Relaxed crystal structures

Ag16Zn8ZrSi7O32 (P1), relaxed in r2SCANh:
{"group": "P1", "cell": {"a": 10.37, "b": 10.432, "c": 10.537, "alpha": 62.9, "beta": 83.94, "gamma": 116}, "sites": [["Ag", "1a", 0.0962, 0.0936, 0.0092], ["Ag", "1a", 0.1594, 0.1577, 0.5177], ["Ag", "1a", 0.7807, 0.9018, 0.64], ["Ag", "1a", 0.2358, 0.8513, 0.6371], ["Ag", "1a", 0.5949, 0.0944, 0.5163], ["Ag", "1a", 0.6433, 0.1368, 0.0085], ["Ag", "1a", 0.2948, 0.9071, 0.1199], ["Ag", "1a", 0.7266, 0.85, 0.1331], ["Ag", "1a", 0.599, 0.5988, 0.0107], ["Ag", "1a", 0.6449, 0.6422, 0.5177], ["Ag", "1a", 0.2841, 0.405, 0.6284], ["Ag", "1a", 0.7302, 0.3538, 0.6288], ["Ag", "1a", 0.1007, 0.574, 0.5239], ["Ag", "1a", 0.1557, 0.6442, 0.0122], ["Ag", "1a", 0.7856, 0.3999, 0.1332], ["Ag", "1a", 0.2373, 0.3655, 0.1221], ["Zn", "1a", 0.8387, 0.0969, 0.2619], ["Zn", "1a", 0.428, 0.1727, 0.2514], ["Zn", "1a", 0.3498, 0.0997, 0.7563], ["Zn", "1a", 0.9045, 0.1457, 0.7637], ["Zn", "1a", 0.3496, 0.5985, 0.2574], ["Zn", "1a", 0.9103, 0.6479, 0.2513], ["Zn", "1a", 0.8448, 0.5761, 0.7775], ["Zn", "1a", 0.4058, 0.6524, 0.7561], ["Zr", "1a", 0.0398, 0.9047, 0.3878], ["Si", "1a", 0.9726, 0.3435, 0.3883], ["Si", "1a", 0.5305, 0.9029, 0.8809], ["Si", "1a", 0.4751, 0.3459, 0.8834], ["Si", "1a", 0.5402, 0.4131, 0.3821], ["Si", "1a", 0.4692, 0.8457, 0.3829], ["Si", "1a", 0.0296, 0.3913, 0.8955], ["Si", "1a", 0.9712, 0.8391, 0.8843], ["O", "1a", 1.0119, 0.716, 0.5808], ["O", "1a", 0.9685, 0.2108, 0.5524], ["O", "1a", 0.0614, 0.8583, 0.2282], ["O", "1a", 0.1478, 0.9613, 0.7544], ["O", "1a", 0.8485, 0.7351, 0.8284], ["O", "1a", 0.2232, 0.1261, 0.3223], ["O", "1a", 0.8609, 0.9231, 0.4165], ["O", "1a", 0.9215, 0.9579, 0.9075], ["O", "1a", 0.5009, 0.7472, 0.0472], ["O", "1a", 0.4696, 0.2137, 0.0484], ["O", "1a", 0.544, 0.8563, 0.7533], ["O", "1a", 0.6432, 0.9609, 0.2508], ["O", "1a", 0.3449, 0.7398, 0.3292], ["O", "1a", 0.6911, 0.0823, 0.8238], ["O", "1a", 0.3873, 0.9296, 0.8961], ["O", "1a", 0.4273, 0.9721, 0.4007], ["O", "1a", 0.5043, 0.2507, 0.5472], ["O", "1a", 0.4607, 0.7093, 0.5477], ["O", "1a", 0.5642, 0.3756, 0.2494], ["O", "1a", 0.6504, 0.4584, 0.754], ["O", "1a", 0.3503, 0.2408, 0.8295], ["O", "1a", 0.7004, 0.5901, 0.3312], ["O", "1a", 0.3976, 0.4409, 0.3984], ["O", "1a", 0.434, 0.4743, 0.8973], ["O", "1a", 1.0054, 0.239, 0.0612], ["O", "1a", 0.9649, 0.7, 0.0455], ["O", "1a", 0.0444, 0.3421, 0.7698], ["O", "1a", 0.1473, 0.4604, 0.2568], ["O", "1a", 0.8459, 0.2384, 0.3364], ["O", "1a", 0.1884, 0.5744, 0.834], ["O", "1a", 0.8802, 0.4067, 0.9203], ["O", "1a", 0.9278, 0.4676, 0.4066]]}

Ag16Zn8MoSi7O32 (P1), relaxed in r2SCANh:
{"group": "P1", "cell": {"a": 10.411, "b": 10.468, "c": 10.536, "alpha": 62.86, "beta": 84.22, "gamma": 116.02}, "sites": [["Ag", "1a", 0.0962, 0.0936, 0.0092], ["Ag", "1a", 0.1586, 0.1586, 0.5323], ["Ag", "1a", 0.7743, 0.8992, 0.6631], ["Ag", "1a", 0.2428, 0.8441, 0.6615], ["Ag", "1a", 0.5976, 0.0897, 0.5311], ["Ag", "1a", 0.6449, 0.1294, 0.0222], ["Ag", "1a", 0.2961, 0.9015, 0.1355], ["Ag", "1a", 0.7158, 0.8379, 0.1428], ["Ag", "1a", 0.5997, 0.5958, 0.0215], ["Ag", "1a", 0.6321, 0.619, 0.5362], ["Ag", "1a", 0.2777, 0.3945, 0.6481], ["Ag", "1a", 0.718, 0.3355, 0.6465], ["Ag", "1a", 0.0986, 0.5624, 0.5378], ["Ag", "1a", 0.153, 0.6371, 0.0259], ["Ag", "1a", 0.7829, 0.4018, 0.1477], ["Ag", "1a", 0.2343, 0.3661, 0.1348], ["Zn", "1a", 0.8345, 0.1009, 0.2655], ["Zn", "1a", 0.4297, 0.1569, 0.2679], ["Zn", "1a", 0.3482, 0.093, 0.7689], ["Zn", "1a", 0.8965, 0.1378, 0.7771], ["Zn", "1a", 0.3466, 0.5932, 0.2724], ["Zn", "1a", 0.8957, 0.6278, 0.2669], ["Zn", "1a", 0.8317, 0.5631, 0.8013], ["Zn", "1a", 0.4003, 0.6382, 0.7741], ["Mo", "1a", 0.0269, 0.892, 0.403], ["Si", "1a", 0.9708, 0.338, 0.4004], ["Si", "1a", 0.5221, 0.892, 0.8961], ["Si", "1a", 0.4679, 0.3338, 0.9028], ["Si", "1a", 0.5311, 0.4019, 0.3956], ["Si", "1a", 0.4665, 0.8355, 0.4018], ["Si", "1a", 0.0249, 0.3845, 0.9077], ["Si", "1a", 0.9733, 0.8384, 0.8937], ["O", "1a", 0.9908, 0.7179, 0.5809], ["O", "1a", 0.9603, 0.2007, 0.5658], ["O", "1a", 0.0387, 0.8429, 0.2636], ["O", "1a", 0.1476, 0.957, 0.7629], ["O", "1a", 0.8514, 0.7335, 0.8376], ["O", "1a", 0.2024, 0.0815, 0.344], ["O", "1a", 0.8764, 0.9268, 0.4193], ["O", "1a", 0.9232, 0.9567, 0.9157], ["O", "1a", 0.4938, 0.7377, 0.0623], ["O", "1a", 0.4591, 0.1965, 0.0678], ["O", "1a", 0.5332, 0.8435, 0.7696], ["O", "1a", 0.6398, 0.9519, 0.2705], ["O", "1a", 0.3424, 0.7341, 0.345], ["O", "1a", 0.6831, 0.0706, 0.8378], ["O", "1a", 0.3803, 0.9198, 0.9112], ["O", "1a", 0.4207, 0.9576, 0.4234], ["O", "1a", 0.5, 0.2433, 0.5599], ["O", "1a", 0.4607, 0.6987, 0.5644], ["O", "1a", 0.548, 0.3608, 0.2644], ["O", "1a", 0.6432, 0.4504, 0.7739], ["O", "1a", 0.347, 0.2307, 0.8454], ["O", "1a", 0.6922, 0.5798, 0.3413], ["O", "1a", 0.39, 0.4304, 0.4128], ["O", "1a", 0.4233, 0.4575, 0.9208], ["O", "1a", 1.0023, 0.2316, 0.0726], ["O", "1a", 0.9697, 0.7044, 0.0565], ["O", "1a", 0.0339, 0.3353, 0.7817], ["O", "1a", 0.1452, 0.4501, 0.2729], ["O", "1a", 0.8453, 0.2354, 0.3459], ["O", "1a", 0.1843, 0.5653, 0.8455], ["O", "1a", 0.8782, 0.4035, 0.933], ["O", "1a", 0.9305, 0.4659, 0.4167]]}

Ag16Zn8SnSi7O32 (P1), relaxed in r2SCANh:
{"group": "P1", "cell": {"a": 10.381, "b": 10.433, "c": 10.53, "alpha": 62.8, "beta": 84.11, "gamma": 116.09}, "sites": [["Ag", "1a", 0.0962, 0.0936, 0.0092], ["Ag", "1a", 0.1541, 0.1515, 0.5263], ["Ag", "1a", 0.7743, 0.8958, 0.6479], ["Ag", "1a", 0.2347, 0.8494, 0.6412], ["Ag", "1a", 0.5933, 0.0901, 0.5201], ["Ag", "1a", 0.642, 0.1334, 0.0141], ["Ag", "1a", 0.2921, 0.9023, 0.1264], ["Ag", "1a", 0.7243, 0.8463, 0.1378], ["Ag", "1a", 0.5973, 0.5943, 0.0152], ["Ag", "1a", 0.638, 0.6324, 0.5225], ["Ag", "1a", 0.2797, 0.3991, 0.6339], ["Ag", "1a", 0.7271, 0.3494, 0.6345], ["Ag", "1a", 0.0992, 0.5683, 0.5257], ["Ag", "1a", 0.1517, 0.6389, 0.0165], ["Ag", "1a", 0.7809, 0.3952, 0.1375], ["Ag", "1a", 0.2338, 0.362, 0.1267], ["Zn", "1a", 0.8382, 0.0914, 0.2668], ["Zn", "1a", 0.4204, 0.1631, 0.2583], ["Zn", "1a", 0.3477, 0.0944, 0.7619], ["Zn", "1a", 0.9003, 0.1405, 0.7688], ["Zn", "1a", 0.3464, 0.5925, 0.2626], ["Zn", "1a", 0.9057, 0.6427, 0.2584], ["Zn", "1a", 0.8433, 0.5751, 0.7786], ["Zn", "1a", 0.4024, 0.6469, 0.7616], ["Sn", "1a", 0.0345, 0.8985, 0.3931], ["Si", "1a", 0.9686, 0.3379, 0.3931], ["Si", "1a", 0.5267, 0.8973, 0.8871], ["Si", "1a", 0.4724, 0.3411, 0.8887], ["Si", "1a", 0.5354, 0.4059, 0.3873], ["Si", "1a", 0.4673, 0.8405, 0.3882], ["Si", "1a", 0.0266, 0.3877, 0.8991], ["Si", "1a", 0.9686, 0.8344, 0.8903], ["O", "1a", 1.0122, 0.7129, 0.5826], ["O", "1a", 0.9631, 0.2042, 0.5579], ["O", "1a", 0.0577, 0.8548, 0.234], ["O", "1a", 0.1452, 0.9561, 0.7609], ["O", "1a", 0.8466, 0.7304, 0.8339], ["O", "1a", 0.2158, 0.118, 0.3289], ["O", "1a", 0.8561, 0.9144, 0.425], ["O", "1a", 0.9184, 0.9532, 0.9125], ["O", "1a", 0.4981, 0.7411, 0.0528], ["O", "1a", 0.4663, 0.2079, 0.0539], ["O", "1a", 0.5392, 0.8513, 0.7591], ["O", "1a", 0.6415, 0.9561, 0.2568], ["O", "1a", 0.3439, 0.7352, 0.3334], ["O", "1a", 0.6873, 0.077, 0.8299], ["O", "1a", 0.3837, 0.9236, 0.9033], ["O", "1a", 0.4247, 0.9662, 0.4062], ["O", "1a", 0.5012, 0.2446, 0.5527], ["O", "1a", 0.4581, 0.7035, 0.5535], ["O", "1a", 0.5572, 0.367, 0.2553], ["O", "1a", 0.6475, 0.4542, 0.7594], ["O", "1a", 0.3484, 0.2365, 0.8338], ["O", "1a", 0.6956, 0.5838, 0.3348], ["O", "1a", 0.393, 0.4336, 0.4042], ["O", "1a", 0.4304, 0.4685, 0.9033], ["O", "1a", 1.0022, 0.2349, 0.065], ["O", "1a", 0.9623, 0.6958, 0.0523], ["O", "1a", 0.0406, 0.3379, 0.7738], ["O", "1a", 0.1435, 0.4553, 0.2624], ["O", "1a", 0.8429, 0.2334, 0.3397], ["O", "1a", 0.1858, 0.5705, 0.8378], ["O", "1a", 0.8785, 0.4051, 0.9225], ["O", "1a", 0.9229, 0.4611, 0.412]]}

Ag16Zn8MoSi7O32 (P1), relaxed in r2SCAN:
{"group": "P1", "cell": {"a": 10.405, "b": 10.466, "c": 10.57, "alpha": 62.99, "beta": 84.14, "gamma": 116.16}, "sites": [["Ag", "1a", 0.0962, 0.0936, 0.0092], ["Ag", "1a", 0.1595, 0.1594, 0.528], ["Ag", "1a", 0.7776, 0.9004, 0.6568], ["Ag", "1a", 0.2449, 0.8472, 0.6553], ["Ag", "1a", 0.5972, 0.0904, 0.5292], ["Ag", "1a", 0.6447, 0.1292, 0.0201], ["Ag", "1a", 0.2972, 0.9029, 0.1305], ["Ag", "1a", 0.721, 0.8437, 0.1373], ["Ag", "1a", 0.6, 0.5974, 0.0187], ["Ag", "1a", 0.6354, 0.6236, 0.5322], ["Ag", "1a", 0.2798, 0.3961, 0.6429], ["Ag", "1a", 0.7232, 0.3414, 0.6406], ["Ag", "1a", 0.0997, 0.5647, 0.5366], ["Ag", "1a", 0.1534, 0.6366, 0.0232], ["Ag", "1a", 0.7864, 0.404, 0.1424], ["Ag", "1a", 0.2386, 0.37, 0.1298], ["Zn", "1a", 0.8366, 0.1035, 0.262], ["Zn", "1a", 0.4327, 0.1612, 0.262], ["Zn", "1a", 0.3504, 0.0956, 0.7639], ["Zn", "1a", 0.8985, 0.1402, 0.7726], ["Zn", "1a", 0.3491, 0.5964, 0.2677], ["Zn", "1a", 0.8993, 0.632, 0.262], ["Zn", "1a", 0.8344, 0.566, 0.7957], ["Zn", "1a", 0.4025, 0.6414, 0.7688], ["Mo", "1a", 0.03, 0.896, 0.3982], ["Si", "1a", 0.9724, 0.3404, 0.3966], ["Si", "1a", 0.5245, 0.8952, 0.8915], ["Si", "1a", 0.4693, 0.336, 0.8979], ["Si", "1a", 0.5343, 0.406, 0.391], ["Si", "1a", 0.4678, 0.8381, 0.3971], ["Si", "1a", 0.0267, 0.387, 0.9036], ["Si", "1a", 0.9749, 0.8406, 0.8895], ["O", "1a", 0.9939, 0.7211, 0.5768], ["O", "1a", 0.9621, 0.2034, 0.5617], ["O", "1a", 0.0443, 0.8467, 0.2581], ["O", "1a", 0.1493, 0.9592, 0.7576], ["O", "1a", 0.8512, 0.7338, 0.8354], ["O", "1a", 0.2065, 0.0886, 0.3384], ["O", "1a", 0.8774, 0.9298, 0.4151], ["O", "1a", 0.9253, 0.9598, 0.911], ["O", "1a", 0.4968, 0.7419, 0.0577], ["O", "1a", 0.4609, 0.1997, 0.0628], ["O", "1a", 0.5371, 0.8463, 0.7654], ["O", "1a", 0.6419, 0.9535, 0.2659], ["O", "1a", 0.3425, 0.736, 0.341], ["O", "1a", 0.6854, 0.0757, 0.8325], ["O", "1a", 0.3811, 0.9215, 0.9065], ["O", "1a", 0.4234, 0.9618, 0.4176], ["O", "1a", 0.5031, 0.2475, 0.5552], ["O", "1a", 0.462, 0.7016, 0.5596], ["O", "1a", 0.5525, 0.365, 0.2597], ["O", "1a", 0.6452, 0.4523, 0.7684], ["O", "1a", 0.3468, 0.2315, 0.8419], ["O", "1a", 0.6957, 0.5852, 0.3365], ["O", "1a", 0.3919, 0.4333, 0.408], ["O", "1a", 0.4258, 0.4612, 0.9149], ["O", "1a", 1.0043, 0.2349, 0.0686], ["O", "1a", 0.9726, 0.7082, 0.0519], ["O", "1a", 0.0371, 0.3373, 0.7781], ["O", "1a", 0.1471, 0.4518, 0.2686], ["O", "1a", 0.8451, 0.2367, 0.3433], ["O", "1a", 0.1864, 0.5694, 0.8408], ["O", "1a", 0.8788, 0.4049, 0.9283], ["O", "1a", 0.9333, 0.4698, 0.4121]]}

Ag16Zn8Si7O28(AsO4) (P1), relaxed in r2SCAN:
{"group": "P1", "cell": {"a": 10.376, "b": 10.399, "c": 10.521, "alpha": 63.15, "beta": 84.15, "gamma": 116.25}, "sites": [["Ag", "1a", 0.0962, 0.0936, 0.0092], ["Ag", "1a", 0.1504, 0.1475, 0.5266], ["Ag", "1a", 0.7763, 0.8957, 0.6452], ["Ag", "1a", 0.2347, 0.8472, 0.64], ["Ag", "1a", 0.5946, 0.0871, 0.5222], ["Ag", "1a", 0.6448, 0.1332, 0.0195], ["Ag", "1a", 0.2889, 0.8985, 0.1295], ["Ag", "1a", 0.723, 0.8439, 0.1331], ["Ag", "1a", 0.5963, 0.5902, 0.0184], ["Ag", "1a", 0.6348, 0.625, 0.5247], ["Ag", "1a", 0.2765, 0.394, 0.6354], ["Ag", "1a", 0.724, 0.3422, 0.6345], ["Ag", "1a", 0.098, 0.5734, 0.5247], ["Ag", "1a", 0.1476, 0.6352, 0.0205], ["Ag", "1a", 0.7796, 0.3971, 0.1354], ["Ag", "1a", 0.2324, 0.36, 0.1265], ["Zn", "1a", 0.8422, 0.0934, 0.2609], ["Zn", "1a", 0.4121, 0.1501, 0.261], ["Zn", "1a", 0.347, 0.0906, 0.7615], ["Zn", "1a", 0.899, 0.1423, 0.7661], ["Zn", "1a", 0.346, 0.5905, 0.2627], ["Zn", "1a", 0.9, 0.6394, 0.2618], ["Zn", "1a", 0.84, 0.5794, 0.7733], ["Zn", "1a", 0.4017, 0.6441, 0.7631], ["As", "1a", 0.028, 0.8953, 0.3913], ["Si", "1a", 0.9678, 0.3365, 0.391], ["Si", "1a", 0.5254, 0.8953, 0.8884], ["Si", "1a", 0.4681, 0.3362, 0.8906], ["Si", "1a", 0.5294, 0.3991, 0.3879], ["Si", "1a", 0.4676, 0.8366, 0.3906], ["Si", "1a", 0.0267, 0.3929, 0.893], ["Si", "1a", 0.9698, 0.8368, 0.8891], ["O", "1a", 1.0006, 0.7311, 0.5604], ["O", "1a", 0.9582, 0.2003, 0.5568], ["O", "1a", 0.0466, 0.8528, 0.2542], ["O", "1a", 0.1446, 0.9528, 0.7582], ["O", "1a", 0.8448, 0.7301, 0.8348], ["O", "1a", 0.1925, 0.0838, 0.3356], ["O", "1a", 0.8758, 0.9174, 0.4132], ["O", "1a", 0.9233, 0.9604, 0.9077], ["O", "1a", 0.4971, 0.7393, 0.0537], ["O", "1a", 0.4601, 0.2004, 0.0557], ["O", "1a", 0.5405, 0.8493, 0.7597], ["O", "1a", 0.6427, 0.951, 0.2609], ["O", "1a", 0.3428, 0.7331, 0.3341], ["O", "1a", 0.6854, 0.0766, 0.8323], ["O", "1a", 0.3804, 0.9193, 0.9052], ["O", "1a", 0.4234, 0.9619, 0.4093], ["O", "1a", 0.4997, 0.2417, 0.5528], ["O", "1a", 0.4596, 0.7002, 0.5551], ["O", "1a", 0.5457, 0.3549, 0.258], ["O", "1a", 0.6434, 0.4509, 0.7606], ["O", "1a", 0.3439, 0.2312, 0.8349], ["O", "1a", 0.6901, 0.5801, 0.3323], ["O", "1a", 0.3857, 0.4251, 0.4056], ["O", "1a", 0.4253, 0.4628, 0.9077], ["O", "1a", 1.0009, 0.2382, 0.0583], ["O", "1a", 0.9652, 0.7033, 0.053], ["O", "1a", 0.0403, 0.3443, 0.7661], ["O", "1a", 0.1431, 0.4493, 0.2625], ["O", "1a", 0.8417, 0.2316, 0.3366], ["O", "1a", 0.1867, 0.575, 0.8341], ["O", "1a", 0.8804, 0.4147, 0.913], ["O", "1a", 0.9269, 0.4648, 0.4077]]}

Ag16Zn8SnSi7O32 (P1), relaxed in r2SCAN:
{"group": "P1", "cell": {"a": 10.362, "b": 10.448, "c": 10.575, "alpha": 62.88, "beta": 84.04, "gamma": 116.17}, "sites": [["Ag", "1a", 0.0962, 0.0936, 0.0092], ["Ag", "1a", 0.1566, 0.1519, 0.5224], ["Ag", "1a", 0.782, 0.8985, 0.6416], ["Ag", "1a", 0.2425, 0.857, 0.6337], ["Ag", "1a", 0.594, 0.0914, 0.5179], ["Ag", "1a", 0.644, 0.1346, 0.0096], ["Ag", "1a", 0.2989, 0.905, 0.1183], ["Ag", "1a", 0.7316, 0.8534, 0.1309], ["Ag", "1a", 0.5985, 0.5955, 0.0128], ["Ag", "1a", 0.6408, 0.6339, 0.5184], ["Ag", "1a", 0.2851, 0.4018, 0.6264], ["Ag", "1a", 0.7343, 0.356, 0.6278], ["Ag", "1a", 0.1013, 0.5685, 0.5238], ["Ag", "1a", 0.1549, 0.6394, 0.0126], ["Ag", "1a", 0.7878, 0.3982, 0.1309], ["Ag", "1a", 0.2417, 0.3692, 0.1196], ["Zn", "1a", 0.8429, 0.0953, 0.2614], ["Zn", "1a", 0.4264, 0.1684, 0.2514], ["Zn", "1a", 0.3523, 0.099, 0.7559], ["Zn", "1a", 0.9055, 0.1443, 0.7631], ["Zn", "1a", 0.3512, 0.5968, 0.2565], ["Zn", "1a", 0.9112, 0.647, 0.2525], ["Zn", "1a", 0.8477, 0.5787, 0.7729], ["Zn", "1a", 0.4078, 0.652, 0.7546], ["Sn", "1a", 0.0403, 0.9026, 0.3874], ["Si", "1a", 0.9721, 0.3406, 0.3882], ["Si", "1a", 0.532, 0.9017, 0.8807], ["Si", "1a", 0.4755, 0.3441, 0.8833], ["Si", "1a", 0.5407, 0.4107, 0.3812], ["Si", "1a", 0.4711, 0.8439, 0.3823], ["Si", "1a", 0.0317, 0.392, 0.8933], ["Si", "1a", 0.9724, 0.837, 0.8855], ["O", "1a", 1.018, 0.7175, 0.5775], ["O", "1a", 0.9678, 0.2085, 0.5526], ["O", "1a", 0.0657, 0.8585, 0.2285], ["O", "1a", 0.1494, 0.9588, 0.7551], ["O", "1a", 0.8486, 0.7308, 0.8312], ["O", "1a", 0.2216, 0.1247, 0.3222], ["O", "1a", 0.8598, 0.9173, 0.4187], ["O", "1a", 0.9227, 0.9568, 0.9067], ["O", "1a", 0.5029, 0.7462, 0.0467], ["O", "1a", 0.4706, 0.2124, 0.0481], ["O", "1a", 0.5466, 0.8554, 0.7531], ["O", "1a", 0.646, 0.9595, 0.2505], ["O", "1a", 0.3463, 0.7374, 0.3288], ["O", "1a", 0.6925, 0.0827, 0.8235], ["O", "1a", 0.3873, 0.9266, 0.8958], ["O", "1a", 0.4291, 0.9708, 0.3992], ["O", "1a", 0.5063, 0.2502, 0.5469], ["O", "1a", 0.4626, 0.708, 0.5473], ["O", "1a", 0.5643, 0.3714, 0.2499], ["O", "1a", 0.6514, 0.457, 0.7534], ["O", "1a", 0.3497, 0.2378, 0.8303], ["O", "1a", 0.7011, 0.59, 0.3284], ["O", "1a", 0.3967, 0.4369, 0.3975], ["O", "1a", 0.4346, 0.473, 0.8966], ["O", "1a", 1.0078, 0.2408, 0.0596], ["O", "1a", 0.9676, 0.7002, 0.047], ["O", "1a", 0.047, 0.3406, 0.7695], ["O", "1a", 0.1475, 0.4577, 0.2568], ["O", "1a", 0.8447, 0.2343, 0.3368], ["O", "1a", 0.1908, 0.5767, 0.8307], ["O", "1a", 0.8817, 0.4076, 0.9162], ["O", "1a", 0.9274, 0.4651, 0.406]]}

Ag16Zn8TiSi7O32 (P1), relaxed in r2SCANh:
{"group": "P1", "cell": {"a": 10.352, "b": 10.389, "c": 10.494, "alpha": 63.05, "beta": 84, "gamma": 116.05}, "sites": [["Ag", "1a", 0.0962, 0.0936, 0.0092], ["Ag", "1a", 0.1526, 0.1495, 0.5113], ["Ag", "1a", 0.7788, 0.9023, 0.6306], ["Ag", "1a", 0.2313, 0.8519, 0.6284], ["Ag", "1a", 0.5958, 0.0941, 0.5122], ["Ag", "1a", 0.6446, 0.1399, 0.0066], ["Ag", "1a", 0.2857, 0.9043, 0.1203], ["Ag", "1a", 0.7261, 0.8501, 0.1272], ["Ag", "1a", 0.5969, 0.5961, 0.0089], ["Ag", "1a", 0.6484, 0.6452, 0.5109], ["Ag", "1a", 0.2805, 0.4037, 0.6243], ["Ag", "1a", 0.7276, 0.352, 0.6252], ["Ag", "1a", 0.0991, 0.5849, 0.5154], ["Ag", "1a", 0.1523, 0.6447, 0.0087], ["Ag", "1a", 0.7814, 0.401, 0.1271], ["Ag", "1a", 0.2318, 0.3589, 0.1212], ["Zn", "1a", 0.8414, 0.0974, 0.2553], ["Zn", "1a", 0.4174, 0.1631, 0.2501], ["Zn", "1a", 0.3472, 0.0972, 0.7533], ["Zn", "1a", 0.9043, 0.149, 0.7571], ["Zn", "1a", 0.3475, 0.5966, 0.2541], ["Zn", "1a", 0.9064, 0.6491, 0.2507], ["Zn", "1a", 0.8438, 0.5841, 0.7658], ["Zn", "1a", 0.4043, 0.6524, 0.7528], ["Ti", "1a", 0.0341, 0.9044, 0.3821], ["Si", "1a", 0.971, 0.3437, 0.3827], ["Si", "1a", 0.5294, 0.9029, 0.8787], ["Si", "1a", 0.4715, 0.3446, 0.8797], ["Si", "1a", 0.5341, 0.4079, 0.3794], ["Si", "1a", 0.4692, 0.8446, 0.3796], ["Si", "1a", 0.029, 0.3973, 0.8859], ["Si", "1a", 0.9697, 0.8409, 0.8806], ["O", "1a", 1.0051, 0.7298, 0.5632], ["O", "1a", 0.9658, 0.2094, 0.547], ["O", "1a", 0.053, 0.8574, 0.2361], ["O", "1a", 0.1455, 0.9593, 0.7503], ["O", "1a", 0.8452, 0.7368, 0.8251], ["O", "1a", 0.2082, 0.1077, 0.3198], ["O", "1a", 0.871, 0.9268, 0.4058], ["O", "1a", 0.9237, 0.9635, 0.9018], ["O", "1a", 0.5002, 0.7466, 0.0446], ["O", "1a", 0.4656, 0.2106, 0.0445], ["O", "1a", 0.5436, 0.8566, 0.7503], ["O", "1a", 0.6435, 0.9598, 0.2478], ["O", "1a", 0.3442, 0.7394, 0.3253], ["O", "1a", 0.69, 0.0829, 0.8218], ["O", "1a", 0.3856, 0.9289, 0.8956], ["O", "1a", 0.4271, 0.9709, 0.3981], ["O", "1a", 0.5017, 0.2479, 0.5446], ["O", "1a", 0.4618, 0.7084, 0.5443], ["O", "1a", 0.5547, 0.3671, 0.2478], ["O", "1a", 0.6468, 0.4582, 0.7498], ["O", "1a", 0.3463, 0.2397, 0.8252], ["O", "1a", 0.6942, 0.5868, 0.3261], ["O", "1a", 0.3901, 0.4335, 0.3969], ["O", "1a", 0.4295, 0.4719, 0.896], ["O", "1a", 1.0029, 0.2429, 0.0514], ["O", "1a", 0.9629, 0.7028, 0.0434], ["O", "1a", 0.0441, 0.3501, 0.7582], ["O", "1a", 0.1457, 0.4596, 0.2514], ["O", "1a", 0.8446, 0.2392, 0.3291], ["O", "1a", 0.1883, 0.5796, 0.8267], ["O", "1a", 0.8813, 0.4162, 0.9085], ["O", "1a", 0.927, 0.4686, 0.4015]]}

Ag16Zn8HfSi7O32 (P1), relaxed in r2SCANh:
{"group": "P1", "cell": {"a": 10.37, "b": 10.43, "c": 10.533, "alpha": 62.9, "beta": 83.95, "gamma": 116}, "sites": [["Ag", "1a", 0.0962, 0.0936, 0.0092], ["Ag", "1a", 0.1582, 0.1561, 0.5173], ["Ag", "1a", 0.7801, 0.9015, 0.6396], ["Ag", "1a", 0.2353, 0.8511, 0.6364], ["Ag", "1a", 0.5947, 0.0936, 0.5163], ["Ag", "1a", 0.6434, 0.1366, 0.0084], ["Ag", "1a", 0.294, 0.9066, 0.1204], ["Ag", "1a", 0.7262, 0.8493, 0.1328], ["Ag", "1a", 0.5984, 0.5979, 0.0108], ["Ag", "1a", 0.6451, 0.6418, 0.5173], ["Ag", "1a", 0.2834, 0.4043, 0.6284], ["Ag", "1a", 0.7295, 0.353, 0.6289], ["Ag", "1a", 0.1002, 0.5747, 0.5231], ["Ag", "1a", 0.1553, 0.6438, 0.0119], ["Ag", "1a", 0.7851, 0.3997, 0.133], ["Ag", "1a", 0.2363, 0.3644, 0.1224], ["Zn", "1a", 0.8386, 0.0965, 0.2615], ["Zn", "1a", 0.427, 0.171, 0.2516], ["Zn", "1a", 0.3493, 0.0988, 0.7563], ["Zn", "1a", 0.9041, 0.1455, 0.7633], ["Zn", "1a", 0.3491, 0.5976, 0.2575], ["Zn", "1a", 0.9094, 0.6473, 0.2516], ["Zn", "1a", 0.8443, 0.5764, 0.7768], ["Zn", "1a", 0.4053, 0.6516, 0.7561], ["Hf", "1a", 0.0389, 0.9042, 0.3875], ["Si", "1a", 0.9722, 0.343, 0.3881], ["Si", "1a", 0.5299, 0.9021, 0.8811], ["Si", "1a", 0.4744, 0.3451, 0.8834], ["Si", "1a", 0.5392, 0.4118, 0.3822], ["Si", "1a", 0.4691, 0.8449, 0.3829], ["Si", "1a", 0.0292, 0.3914, 0.8947], ["Si", "1a", 0.9708, 0.8388, 0.8843], ["O", "1a", 1.0107, 0.717, 0.5796], ["O", "1a", 0.9679, 0.2101, 0.5522], ["O", "1a", 0.0598, 0.8573, 0.2297], ["O", "1a", 0.1474, 0.9607, 0.7543], ["O", "1a", 0.8479, 0.7348, 0.8286], ["O", "1a", 0.2218, 0.1234, 0.3221], ["O", "1a", 0.8617, 0.9232, 0.4156], ["O", "1a", 0.9216, 0.9581, 0.9073], ["O", "1a", 0.5005, 0.7465, 0.0473], ["O", "1a", 0.469, 0.2127, 0.0483], ["O", "1a", 0.5433, 0.8555, 0.7535], ["O", "1a", 0.643, 0.9602, 0.2508], ["O", "1a", 0.3447, 0.7391, 0.3293], ["O", "1a", 0.6906, 0.0816, 0.8238], ["O", "1a", 0.3868, 0.9289, 0.8966], ["O", "1a", 0.4272, 0.9713, 0.4009], ["O", "1a", 0.5037, 0.2498, 0.5473], ["O", "1a", 0.4607, 0.7085, 0.5477], ["O", "1a", 0.5629, 0.3741, 0.2495], ["O", "1a", 0.6497, 0.4579, 0.754], ["O", "1a", 0.3497, 0.24, 0.8294], ["O", "1a", 0.6993, 0.589, 0.3309], ["O", "1a", 0.3964, 0.4393, 0.3986], ["O", "1a", 0.433, 0.4732, 0.8976], ["O", "1a", 1.0049, 0.2389, 0.0604], ["O", "1a", 0.9647, 0.7, 0.0456], ["O", "1a", 0.0439, 0.3423, 0.7688], ["O", "1a", 0.1468, 0.4599, 0.2566], ["O", "1a", 0.8455, 0.238, 0.3359], ["O", "1a", 0.1881, 0.5744, 0.8334], ["O", "1a", 0.88, 0.4071, 0.9195], ["O", "1a", 0.9273, 0.467, 0.4065]]}
